Relaxed surfaces of Re24ZrGa4 (I-43m)

Miller indices refer to the conventional cell with roughly a = 9.6 Å. A slab's termination, or an adsorbate's site, needn't be the most stable one. Unless it was free, the lattice is the bulk crystal's, which may come from another functional.

A (100) slab (12 Ga, 72 Re and 3 Zr atoms), relaxed in r2SCAN:
87
Lattice="9.5863 0 0 0 9.5863 0 0 0 28.6796" pbc="T T F"
Re 8.648 0.938 7.63
Re 0.938 8.648 7.63
Ga 6.574 3.012 7.892
Ga 3.012 6.574 7.892
Re 6.173 0.349 8.389
Re 9.237 3.413 8.389
Re 0.349 6.173 8.389
Re 3.413 9.237 8.389
Re 4.011 2.075 8.671
Re 2.075 4.011 8.671
Re 7.511 5.575 8.671
Re 5.575 7.511 8.671
Re 1.352 1.352 8.958
Re 8.234 8.234 8.958
Zr 4.793 4.793 9.263
Re 8.252 1.335 9.968
Re 1.335 8.252 9.968
Re 5.724 2.052 10.485
Re 7.534 3.863 10.485
Re 2.052 5.724 10.485
Re 3.863 7.534 10.485
Re 3.41 0.46 10.847
Re 0.46 3.41 10.847
Re 9.126 6.176 10.847
Re 6.176 9.126 10.847
Ga 3.175 3.175 11.153
Ga 6.411 6.411 11.153
Re 0.899 0.899 11.577
Re 8.688 8.688 11.577
Re 5.667 3.92 12.321
Re 3.92 5.667 12.321
Ga 7.899 1.687 12.702
Ga 1.687 7.899 12.702
Re 5.192 1.327 12.974
Re 8.26 4.394 12.974
Re 1.327 5.192 12.974
Re 4.394 8.26 12.974
Re 2.741 0.892 13.458
Re 0.892 2.741 13.458
Re 8.694 6.845 13.458
Re 6.845 8.694 13.458
Re 3.434 3.434 13.923
Re 6.153 6.153 13.923
Zr 0 0 14.34
Re 6.153 3.434 14.757
Re 3.434 6.153 14.757
Re 6.845 0.892 15.222
Re 8.694 2.741 15.222
Re 0.892 6.845 15.222
Re 2.741 8.694 15.222
Re 4.394 1.327 15.705
Re 1.327 4.394 15.705
Re 8.26 5.192 15.705
Re 5.192 8.26 15.705
Ga 1.687 1.687 15.978
Ga 7.899 7.899 15.978
Re 3.92 3.92 16.358
Re 5.667 5.667 16.358
Re 8.688 0.899 17.102
Re 0.899 8.688 17.102
Ga 6.411 3.175 17.527
Ga 3.175 6.411 17.527
Re 6.176 0.46 17.833
Re 9.126 3.41 17.833
Re 0.46 6.176 17.833
Re 3.41 9.126 17.833
Re 3.863 2.052 18.195
Re 2.052 3.863 18.195
Re 7.534 5.724 18.195
Re 5.724 7.534 18.195
Re 1.335 1.335 18.711
Re 8.252 8.252 18.711
Zr 4.793 4.793 19.417
Re 8.234 1.352 19.722
Re 1.352 8.234 19.722
Re 5.575 2.075 20.008
Re 7.511 4.011 20.008
Re 2.075 5.575 20.008
Re 4.011 7.511 20.008
Re 3.413 0.349 20.291
Re 0.349 3.413 20.291
Re 9.237 6.173 20.291
Re 6.173 9.237 20.291
Ga 3.012 3.012 20.787
Ga 6.574 6.574 20.787
Re 0.938 0.938 21.05
Re 8.648 8.648 21.05

A (110) slab (8 Ga, 48 Re and 2 Zr atoms), relaxed in r2SCAN with the first 22 atoms held:
58
Lattice="8.302 0 0 -2.7673 7.8272 0 0 0 27.2932" pbc="T T F"
Re 5.776 0.139 11.545
Re -1.794 5.492 11.545
Re 4.353 3.887 11.705
Re 2.214 5.4 11.705
Ga 1.799 2.544 11.906
Re 6.847 2.676 12.135
Re 0.241 7.348 12.135
Re 0.241 0.341 12.376
Re 4.353 1.698 12.968
Re 0.15 4.67 12.968
Re 4.353 6.156 13.015
Re 6.508 0.758 14.279
Re 2.214 0.941 14.279
Re 0.15 2.401 14.279
Zr 2.767 3.914 14.279
Ga 5.674 3.914 14.279
Re -1.455 6.388 14.279
Ga 1.799 6.654 14.279
Re 4.353 6.156 15.543
Re 4.353 1.698 15.589
Re 0.15 4.67 15.589
Re 0.241 0.341 16.181
Zr 0.076 0.108 7.503
Ga 3.051 0.059 7.582
Ga -0.961 2.896 7.582
Re 4.99 4.937 7.597
Re 2.991 6.35 7.597
Re 4.257 2.535 7.817
Re 0.971 4.858 7.817
Re 1.621 2.292 8.553
Re 5.764 0.738 8.776
Re -1.226 5.68 8.776
Re 3.044 4.305 9.297
Re 5.839 3.47 9.709
Re 1.325 6.662 9.709
Ga 4.612 6.522 9.917
Re 1.613 0.042 10.07
Re -0.498 1.535 10.07
Re 3.746 1.547 10.219
Re 0.209 4.048 10.219
Re 6.866 2.655 16.431
Re 0.214 7.359 16.431
Ga 1.792 2.534 16.634
Re 4.38 3.896 16.8
Re 2.213 5.428 16.8
Re 5.736 0.102 17.04
Re -1.816 5.442 17.04
Re 3.757 1.618 18.396
Re 0.273 4.081 18.396
Re 7.757 1.529 18.538
Re -1.144 7.823 18.538
Re 5.879 3.295 18.82
Re 1.146 6.641 18.82
Re 2.975 4.207 18.867
Ga 4.587 6.487 18.853
Re 5.645 0.598 19.514
Re -1.317 5.521 19.514
Re 1.571 2.222 19.689

A (211) slab (12 Ga, 72 Re and 3 Zr atoms), relaxed in r2SCAN with the first 29 atoms held:
87
Lattice="8.302 0 0 0 13.5571 0 0 0 26.0469" pbc="T T F"
Re 0.241 4.635 11.414
Re 0.241 8.922 11.414
Ga 0.139 0 11.893
Zr 5.535 0 11.893
Re 7.12 2.574 11.867
Re 7.12 10.983 11.867
Re 3.008 4.045 12.032
Re 3.008 9.512 12.032
Re 5.776 4.876 12.234
Re 5.776 8.681 12.234
Re 2.917 1.31 12.65
Re 2.917 12.247 12.65
Re 3.741 6.779 12.651
Re 7.748 6.779 12.835
Re 4.981 2.574 13.379
Re 4.981 10.983 13.379
Re 0.973 2.733 13.471
Re 0.973 10.824 13.471
Re 1.586 5.468 13.591
Re 1.586 8.089 13.591
Re 7.12 1.264 14.136
Re 7.12 12.293 14.136
Re 5.684 6.779 14.294
Re 1.312 0 14.368
Ga 7.333 4.406 14.437
Ga 7.333 9.152 14.437
Ga 4.566 0 14.633
Re 4.08 4.635 14.57
Re 4.08 8.922 14.57
Re 5.858 2.189 7.817
Re 5.858 11.368 7.817
Zr 2.758 6.779 7.919
Ga 5.62 6.779 7.961
Re 4.376 4.227 8.061
Re 4.376 9.33 8.061
Re 0.317 2.757 8.275
Re 0.317 10.8 8.275
Re 2.82 1.808 8.376
Re 2.82 11.749 8.376
Re 4.938 0 8.747
Re 0.973 0 8.818
Re 0.242 5.444 8.874
Re 0.242 8.113 8.874
Re 2.293 4.153 9.395
Re 2.293 9.404 9.395
Re 6.566 4.116 9.521
Re 6.566 9.442 9.521
Re 7.121 1.286 9.688
Re 7.121 12.271 9.688
Re 4.378 5.531 10.206
Re 4.378 8.026 10.206
Re 2.956 0 10.346
Ga 4.543 2.387 10.496
Re 6.803 6.779 10.467
Ga 4.543 11.17 10.496
Re 1.296 2.163 10.705
Ga 1.869 6.779 10.713
Re 1.296 11.395 10.705
Re 2.982 2.127 15.356
Re 2.982 11.43 15.356
Re 1.547 4.185 15.792
Zr 0.026 6.779 15.826
Ga 2.966 6.779 15.806
Re 1.547 9.372 15.792
Re 5.735 2.773 15.962
Re 5.735 10.784 15.962
Re 0.252 1.892 16.12
Re 0.252 11.665 16.12
Re 5.73 5.442 16.578
Re 5.73 8.115 16.578
Re 6.446 0 16.671
Re 2.212 0 16.793
Re 3.643 4.102 17.245
Re 3.643 9.455 17.245
Re 7.796 4.236 17.336
Re 7.796 9.321 17.336
Re 4.332 1.421 17.484
Re 4.332 12.136 17.484
Re 1.593 5.533 18.037
Re 1.593 8.024 18.037
Re 4.144 6.779 18.103
Re 0.204 0 18.191
Re 6.951 1.976 18.187
Re 6.951 11.581 18.187
Ga 1.822 2.428 18.302
Ga 1.822 11.129 18.302
Ga 7.274 6.779 18.445

A (111) slab (16 Ga, 96 Re and 4 Zr atoms), relaxed in r2SCAN with the first 45 atoms held:
116
Lattice="13.5571 0 0 6.7786 11.7408 0 0 0 25.337" pbc="T T F"
Re 4.635 2.676 10.607
Re 8.922 2.676 10.607
Re 6.779 6.388 10.607
Re 12.247 5.611 10.88
Re 14.867 5.611 10.88
Re 10.983 7.801 10.88
Re 16.131 7.801 10.88
Re 12.293 10.07 10.88
Re 14.821 10.07 10.88
Ga 13.557 2.74 11.093
Ga 9.152 10.371 11.093
Ga 17.963 10.371 11.093
Re 2.574 1.486 11.508
Re 10.983 1.486 11.508
Re 6.779 8.769 11.508
Zr 0 0 12.061
Re 6.779 2.401 12.211
Re 5.468 4.67 12.211
Re 8.089 4.67 12.211
Ga 13.557 7.827 12.2
Re 4.876 0.341 12.302
Re 8.681 0.341 12.302
Re 2.733 4.053 12.302
Re 10.824 4.053 12.302
Re 4.635 7.348 12.302
Re 8.922 7.348 12.302
Re 13.557 4.671 13.035
Re 10.824 9.405 13.035
Re 16.29 9.405 13.035
Re 11.414 6.59 13.374
Re 15.7 6.59 13.374
Re 13.557 10.302 13.374
Re 12.293 2.243 13.647
Re 14.821 2.243 13.647
Re 8.089 9.525 13.647
Re 19.026 9.525 13.647
Re 9.353 11.714 13.647
Re 17.762 11.714 13.647
Ga 4.406 2.544 13.86
Ga 9.152 2.544 13.86
Ga 6.779 6.654 13.86
Re 6.779 0.941 14.275
Re 4.205 5.4 14.275
Re 9.353 5.4 14.275
Zr 6.779 3.914 14.829
Ga 6.779 3.914 7.231
Re 2.758 1.592 7.663
Re 10.799 1.592 7.663
Re 6.779 8.557 7.663
Re 13.557 2.4 8.061
Re 8.857 10.541 8.061
Re 18.257 10.541 8.061
Re 5.491 1.777 8.207
Re 8.066 1.777 8.207
Re 4.284 3.867 8.207
Re 9.273 3.867 8.207
Re 5.571 6.097 8.207
Re 7.986 6.097 8.207
Ga 11.148 6.436 8.363
Ga 15.967 6.436 8.363
Ga 13.557 10.61 8.363
Re 13.557 4.882 8.846
Re 11.006 9.3 8.846
Re 16.108 9.3 8.846
Zr 13.557 7.827 9.128
Re 4.07 0.136 9.417
Re 9.487 0.136 9.417
Re 2.152 3.457 9.417
Re 11.405 3.457 9.417
Re 4.861 8.149 9.417
Re 8.696 8.149 9.417
Re 1.312 0.758 9.483
Re 12.245 0.758 9.483
Re 6.779 10.226 9.483
Re 6.779 0.756 10.308
Re 4.044 5.492 10.308
Re 9.513 5.492 10.308
Ga 0 0 14.969
Re 11.638 4.333 15.023
Re 15.477 4.333 15.023
Re 13.557 6.327 14.968
Re 9.571 7.912 15.023
Re 17.543 7.912 15.023
Re 12.258 8.577 14.968
Re 14.856 8.577 14.968
Re 11.491 11.237 15.023
Re 15.624 11.237 15.023
Re 2.802 1.618 15.804
Re 10.755 1.618 15.804
Re 6.779 8.505 15.804
Re 13.557 2.477 16.187
Re 8.924 10.502 16.187
Re 18.191 10.502 16.187
Re 5.498 1.709 16.45
Re 8.059 1.709 16.45
Re 4.229 3.907 16.45
Re 9.328 3.907 16.45
Re 5.51 6.125 16.45
Re 8.047 6.125 16.45
Re 13.557 4.984 17.047
Re 11.095 9.249 17.047
Re 16.02 9.249 17.047
Ga 10.931 6.311 17.273
Ga 16.183 6.311 17.273
Ga 13.557 10.859 17.273
Re 11.608 3.427 17.494
Re 15.506 3.427 17.494
Zr 13.557 7.827 17.516
Re 8.772 8.339 17.494
Re 18.342 8.339 17.494
Re 10.721 11.715 17.494
Re 16.393 11.715 17.494
Re 1.349 0.779 17.632
Re 12.209 0.779 17.632
Ga 6.779 3.914 17.569
Re 6.779 10.184 17.632

A (321) slab (16 Ga, 96 Re and 4 Zr atoms), relaxed in r2SCAN with the first 46 atoms held:
116
Lattice="8.302 0 0 -2.7673 20.7088 0 0 0 25.9197" pbc="T T F"
Re 3.008 10.641 10.913
Ga 4.566 1.11 11.322
Re 1.312 0.859 11.409
Re 4.353 4.252 11.62
Re 2.214 8.164 11.603
Re 3.008 14.377 11.632
Re 0.241 15.231 11.591
Re 6.508 8.302 11.723
Re 0.973 12.43 11.682
Re 4.353 16.707 11.706
Re 4.981 12.395 11.862
Re 6.847 5.449 12.087
Re 4.353 6.734 12.098
Zr 2.767 19.23 12.219
Ga 5.674 19.23 12.219
Ga 1.799 5.399 12.348
Re -1.182 10.966 12.358
Re 0.241 3.163 12.624
Re 7.12 1.054 12.679
Re 0.15 17.8 12.714
Re -1.182 13.539 12.853
Ga 4.566 9.762 12.987
Re 3.008 2.467 13.12
Re 1.312 9.963 13.161
Re 2.214 16.421 13.192
Re 0.15 20.373 13.209
Re 2.917 12.12 13.296
Re -1.794 16.248 13.252
Re 0.241 7.372 13.434
Re 5.776 3.245 13.475
Ga 4.566 14.423 13.884
Re 1.312 14.172 13.971
Re 4.981 0.768 14.165
Re 3.741 5.034 14.244
Re 5.776 6.981 14.194
Re 3.008 7.835 14.153
Re 4.353 17.565 14.182
Re 0.973 0.906 14.285
Re -1.182 9.311 14.268
Re -0.554 4.999 14.424
Re -1.455 18.762 14.649
Re 4.353 20.047 14.66
Ga 0.139 11.834 14.781
Zr 5.535 11.834 14.781
Re 1.586 3.57 14.92
Ga 1.799 18.712 14.91
Re 1.466 16.204 7.743
Re 5.786 11.877 7.779
Ga -0.225 13.225 7.784
Re 3.275 17.892 7.75
Re 5.914 17.292 8.118
Re -0.52 10.529 8.166
Re 5.734 14.444 8.29
Re 3.699 10.532 8.421
Re 0.118 18.175 8.372
Re 5.938 1.45 8.604
Ga 1.766 8.622 8.814
Re 2.857 0.894 9.088
Re 0.298 1.913 9.134
Re 1.525 11.656 9.073
Re -0.539 15.565 9.08
Re 3.732 15.722 9.149
Re 2.218 19.828 9.121
Re 6.905 8.352 9.163
Re -1.795 19.851 9.168
Re 4.407 3.359 9.266
Ga 5.731 5.833 9.523
Re 4.035 12.928 9.474
Re 1.621 14.133 9.505
Zr 2.838 5.955 9.611
Re 4.4 18.394 9.843
Re 4.381 8.423 9.986
Re 5.803 10.645 9.979
Re 7.146 0.203 10.304
Re 0.254 4.423 10.254
Ga 1.754 17.174 10.41
Re 2.289 3.057 10.513
Re 0.182 6.999 10.581
Re 0.27 9.935 10.603
Re -1.441 17.357 10.633
Re 6.568 2.991 10.67
Re 0.199 19.524 10.715
Re 5.784 14.703 10.853
Re 0.204 16.472 15.172
Re 2.969 10.358 15.292
Re -1.231 14.385 15.264
Re 1.563 6.24 15.511
Re 4.228 2.565 15.691
Re 0.914 8.896 15.659
Re 2.962 15.742 15.671
Re 5.058 9.057 15.805
Re 2.918 12.98 15.8
Re 5.763 4.642 15.932
Re 5.74 16.562 16.048
Re 0.212 20.705 16.079
Re 4.206 6.653 16.21
Ga 7.245 7.177 16.493
Re 5.641 0.198 16.561
Re 1.528 1.939 16.7
Re -1.149 10.181 16.721
Re 4.993 14.044 16.742
Re 0.852 14.201 16.717
Re -2.501 20.332 16.687
Re -0.421 18.31 16.95
Re 3.664 18.334 16.904
Ga 6.998 2.255 16.962
Re 1.357 11.37 17.024
Ga 2.978 4.429 17.111
Zr 0.131 4.603 17.219
Re -1.197 12.634 17.205
Ga 4.526 11.343 17.37
Re 1.58 16.566 17.528
Re 1.586 19.317 17.942
Re 4.096 16.087 18.048
Ga -1.007 15.621 18.102
Re 5.801 17.959 18.18

A (110) slab (8 Ga, 48 Re and 2 Zr atoms), relaxed in r2SCAN:
58
Lattice="8.302 0 0 -2.7673 7.8272 0 0 0 27.2447" pbc="T T F"
Re 4.348 3.925 7.709
Re 2.251 5.408 7.709
Re 5.82 0.072 7.778
Ga 1.802 2.548 7.805
Re -1.872 5.511 7.778
Re 7.005 2.495 8.139
Re 0.017 7.436 8.139
Re 0.273 0.387 8.294
Re 4.342 1.739 8.831
Re 0.192 4.673 8.831
Re 4.364 6.172 8.953
Ga 5.717 3.849 10.171
Zr 2.77 3.917 10.179
Ga 1.723 6.673 10.171
Re 6.497 0.746 10.328
Re 2.2 0.932 10.267
Re 0.145 2.385 10.267
Re -1.463 6.374 10.328
Re 4.341 1.691 11.513
Re 0.147 4.656 11.513
Re 4.36 6.166 11.497
Re 0.25 0.353 12.182
Re 6.841 2.692 12.39
Re 0.257 7.347 12.39
Ga 1.82 2.574 12.615
Re 4.369 3.892 12.773
Re 2.213 5.416 12.773
Re 5.765 0.153 12.993
Re -1.777 5.487 12.993
Re 3.757 1.573 14.252
Re 0.231 4.067 14.252
Re 7.747 1.503 14.471
Re -1.166 7.805 14.471
Ga 4.587 6.488 14.63
Re 5.792 3.434 14.855
Re 1.307 6.605 14.855
Re 3.017 4.267 15.063
Re 5.682 0.743 15.732
Re 1.593 2.253 15.747
Re -1.194 5.605 15.732
Re 4.072 2.46 16.917
Re 0.962 4.659 16.917
Re 4.968 4.846 16.978
Re 2.913 6.299 16.978
Zr 0.003 0.004 17.065
Ga 7.258 2.76 17.074
Ga 0.182 7.763 17.074
Re 1.597 2.259 18.292
Re 5.727 0.759 18.414
Re -1.193 5.652 18.414
Re 3.041 4.3 18.951
Re 5.552 3.523 19.106
Re 1.471 6.409 19.106
Ga 4.569 6.461 19.44
Re 1.581 0.011 19.536
Re -0.516 1.494 19.536
Re 3.663 1.598 19.467
Re 0.285 3.986 19.467

A (411) slab (20 Ga, 120 Re and 5 Zr atoms), relaxed in r2SCAN with the first 45 atoms held:
145
Lattice="13.5571 0 0 -6.7786 14.3795 0 0 0 26.0686" pbc="T T F"
Re -5.468 13.848 11.07
Re 5.468 13.848 11.07
Ga 2.373 2.157 11.188
Ga 11.184 2.157 11.188
Ga 0 6.79 11.302
Re 0 14.323 11.743
Re -2.574 10.524 11.79
Re 2.574 10.524 11.79
Re 6.779 7.712 12.019
Re 4.045 4.067 12.216
Re 9.512 4.067 12.216
Re -4.635 11.715 12.69
Re 4.635 11.715 12.69
Zr 0 1.598 12.77
Re -1.31 4.322 12.786
Re 1.31 4.322 12.786
Re 6.779 10.096 12.862
Ga 0 11.264 12.884
Re 6.779 3.53 13.011
Re -2.733 6.416 13.047
Re 2.733 6.416 13.047
Re -1.264 8.671 13.1
Re 1.264 8.671 13.1
Re -2.143 12.952 13.127
Re 2.143 12.952 13.127
Re 2.574 0.065 13.176
Re 10.983 0.065 13.176
Re 4.876 1.459 13.164
Re 8.681 1.459 13.164
Re 5.468 5.86 13.329
Re 8.089 5.86 13.329
Ga 4.406 8.548 13.448
Ga 9.152 8.548 13.448
Ga 6.779 13.181 13.561
Re 2.574 2.535 14.05
Re 10.983 2.535 14.05
Re 0 6.334 14.002
Re 0 14.103 14.279
Re -2.733 10.458 14.476
Re 2.733 10.458 14.476
Re 4.635 3.726 14.95
Re 8.922 3.726 14.95
Zr 6.779 7.989 15.03
Re 5.468 10.713 15.045
Re 8.089 10.713 15.045
Re 0 9.373 7.652
Ga 6.779 0.208 7.884
Re 2.644 5.472 7.958
Re 10.913 5.472 7.958
Zr 6.779 3.162 8.207
Re 0 11.858 8.333
Re 5.424 5.921 8.448
Re 8.133 5.921 8.448
Re -2.274 13.191 8.441
Re 2.274 13.191 8.441
Ga 6.779 13.079 8.504
Re 4.451 1.493 8.613
Re 9.106 1.493 8.613
Re 4.101 8.017 8.649
Re 9.456 8.017 8.649
Ga -2.431 10.286 8.631
Ga 2.431 10.286 8.631
Re 5.458 10.263 8.608
Re 8.099 10.263 8.608
Re 1.965 3.158 8.708
Re 11.592 3.158 8.708
Re 0 5.376 8.672
Re -1.417 7.606 8.724
Re 1.417 7.606 8.724
Re 2.255 0.281 8.9
Re 11.302 0.281 8.9
Re 6.779 8.077 9.343
Re 4.214 4.016 9.509
Re 9.344 4.016 9.509
Re 0 1.316 9.569
Re -4.122 11.995 9.922
Re 4.122 11.995 9.922
Zr 0 9.643 10.382
Re 0 3.656 10.506
Re -2.223 5.38 10.493
Re 2.223 5.38 10.493
Ga 6.779 4.792 10.635
Re -1.289 12.323 10.574
Re 1.289 12.323 10.574
Re 6.779 11.52 10.744
Re 5.528 2.218 10.823
Re 8.029 2.218 10.823
Re 4.717 6.605 10.832
Re 8.84 6.605 10.832
Re 4.107 0.064 10.855
Re 9.45 0.064 10.855
Re -2.577 8.069 10.923
Re 2.577 8.069 10.923
Re 4.889 9.453 10.864
Re 8.668 9.453 10.864
Re 6.779 2.077 15.151
Ga 0 3.274 15.169
Re 1.276 0.655 15.337
Re 12.281 0.655 15.337
Re 0 9.96 15.284
Re -2.115 5.024 15.365
Re 2.115 5.024 15.365
Re -1.928 7.87 15.418
Re 1.928 7.87 15.418
Re -4.062 12.824 15.362
Re 4.062 12.824 15.362
Re 4.194 6.512 15.452
Re 9.363 6.512 15.452
Ga 6.779 5.18 15.626
Re -1.284 12.26 15.555
Re 1.284 12.26 15.555
Ga 4.439 0.53 15.673
Ga 9.118 0.53 15.673
Re 6.779 12.646 16.434
Re 4.249 8.994 16.466
Re 9.308 8.994 16.466
Re 0 6.349 16.6
Re 2.656 2.403 16.747
Re 10.901 2.403 16.747
Re -2.115 10.19 17.075
Re 2.115 10.19 17.075
Re 5.413 2.631 17.345
Re 8.144 2.631 17.345
Re 4.044 4.764 17.376
Re 9.513 4.764 17.376
Re 0 8.72 17.382
Ga 6.779 9.683 17.426
Zr 6.779 0.066 17.478
Re 0 1.869 17.46
Re -4.608 11.488 17.475
Re 4.608 11.488 17.475
Re -1.369 4.353 17.648
Re 1.369 4.353 17.648
Re 5.487 7.012 17.565
Re 8.07 7.012 17.565
Re -2.529 12.902 17.617
Re 2.529 12.902 17.617
Re -5.168 14.207 17.705
Re 5.168 14.207 17.705
Ga -2.51 6.91 17.868
Ga 2.51 6.91 17.868
Re 6.779 4.707 18.032
Ga 0 11.638 18.057
Re 3.881 0.935 18.359
Re 9.676 0.935 18.359

A (210) slab (20 Ga, 120 Re and 5 Zr atoms), relaxed in r2SCAN:
145
Lattice="9.5863 0 0 0 21.4357 0 0 0 25.9119" pbc="T T F"
Re 1.672 20.288 7.632
Ga 6.555 4.41 8.094
Re 0.778 17.587 8.104
Re 3.327 18.439 8.07
Re 6.078 18.743 8.157
Re 4.284 20.745 8.209
Re 9.247 4.122 8.28
Re 2.881 9.433 8.301
Ga 6.873 21.37 8.291
Re 2.031 3.257 8.477
Re 5.303 8.938 8.529
Ga 7.895 9.475 8.5
Ga 7.847 16.448 8.472
Zr 4.872 2.048 8.593
Re 8.464 6.513 8.555
Re 3.473 11.79 8.622
Re 0.66 10.676 8.683
Re 8.615 19.258 8.682
Re 0.843 15.166 8.838
Re 2.139 0.808 9.055
Re 3.32 14.287 9.093
Re 5.186 16.415 9.077
Re 3.916 4.93 9.216
Re 0.702 8.132 9.305
Re 9.249 0.247 9.419
Re 6.051 6.63 9.481
Re 7.617 2.332 9.597
Re 6.048 14.058 9.623
Re 1.339 5.528 9.704
Re 2.702 16.675 9.681
Re 3.289 7.399 9.792
Re 5.792 11.092 9.869
Re 8.218 11.859 9.851
Re 1.333 12.648 10.067
Ga 1.591 19.426 10.075
Re 8.642 14.318 10.321
Re 0.434 2.742 10.425
Re 4.359 19.012 10.376
Re 8.18 4.973 10.508
Re 6.813 18.372 10.481
Re 3.978 0.095 10.704
Re 5.768 4.087 10.689
Ga 3.162 10.033 10.772
Zr 9.537 17.148 10.782
Ga 3.169 2.801 10.908
Re 4.023 12.698 10.929
Re 8.226 7.797 10.998
Re 5.669 8.66 10.991
Re 0.383 10.089 11.12
Re 6.795 15.977 11.276
Re 8.683 19.976 11.253
Re 5.785 1.658 11.467
Re 1.413 0.229 11.605
Ga 1.614 14.884 11.649
Re 4.355 15.349 11.554
Re 3.38 5.433 11.731
Re 1.279 7.482 11.731
Re 7.521 10.266 11.779
Re 8.253 0.954 11.907
Re 6.185 20.44 12.003
Re 6.122 6.203 12.138
Ga 6.483 13.01 12.121
Re 2.719 17.537 12.08
Re 0.857 4.727 12.178
Re 9.144 12.569 12.375
Re 3.826 7.869 12.493
Re 2.012 11.919 12.559
Re 5.189 17.74 12.705
Ga 7.916 3.534 12.839
Re 0.898 19.201 12.85
Re 3.462 20.053 12.75
Re 8.652 15.131 12.899
Re 8.652 6.305 13.013
Zr 4.834 10.718 12.956
Re 0.898 2.234 13.062
Ga 7.916 17.901 13.073
Re 3.462 1.383 13.162
Re 5.189 3.696 13.207
Re 2.012 9.516 13.353
Re 3.826 13.567 13.419
Re 9.144 8.867 13.537
Re 0.857 16.709 13.734
Re 2.719 3.899 13.832
Ga 6.483 8.425 13.791
Re 6.122 15.233 13.774
Re 6.185 0.996 13.909
Re 8.253 20.481 14.005
Re 7.521 11.17 14.133
Re 1.279 13.954 14.181
Re 3.38 16.003 14.181
Ga 1.614 6.551 14.263
Re 1.413 21.207 14.307
Re 4.355 6.087 14.358
Re 5.785 19.778 14.444
Re 6.795 5.459 14.636
Re 8.683 1.459 14.659
Re 0.383 11.346 14.792
Re 5.669 12.776 14.921
Re 8.226 13.639 14.914
Re 4.023 8.738 14.983
Ga 3.169 18.635 15.004
Zr 9.537 4.287 15.129
Ga 3.162 11.402 15.14
Re 5.768 17.348 15.223
Re 3.978 21.341 15.208
Re 6.813 3.064 15.431
Re 8.18 16.463 15.404
Re 4.359 2.424 15.536
Re 0.434 18.693 15.487
Re 8.642 7.118 15.591
Ga 1.591 2.01 15.837
Re 1.333 8.787 15.845
Re 5.792 10.344 16.043
Re 8.218 9.576 16.061
Re 3.289 14.036 16.12
Re 2.702 4.761 16.231
Re 1.339 15.908 16.208
Re 6.048 7.378 16.289
Re 7.617 19.104 16.314
Re 6.051 14.806 16.431
Re 9.249 21.188 16.493
Re 0.702 13.304 16.607
Re 3.916 16.506 16.696
Re 5.186 5.021 16.835
Re 3.32 7.149 16.819
Re 2.139 20.628 16.857
Re 0.843 6.27 17.074
Re 8.615 2.177 17.23
Re 0.66 10.76 17.229
Re 3.473 9.646 17.29
Zr 4.872 19.387 17.319
Ga 7.847 4.988 17.44
Ga 7.895 11.961 17.412
Re 5.303 12.498 17.383
Re 8.464 14.923 17.357
Re 2.031 18.179 17.435
Ga 6.873 0.065 17.621
Re 2.881 12.003 17.611
Re 9.247 17.313 17.632
Re 4.284 0.691 17.702
Re 6.078 2.693 17.755
Re 3.327 2.997 17.842
Re 0.778 3.849 17.807
Ga 6.555 17.026 17.818
Re 1.672 1.148 18.28
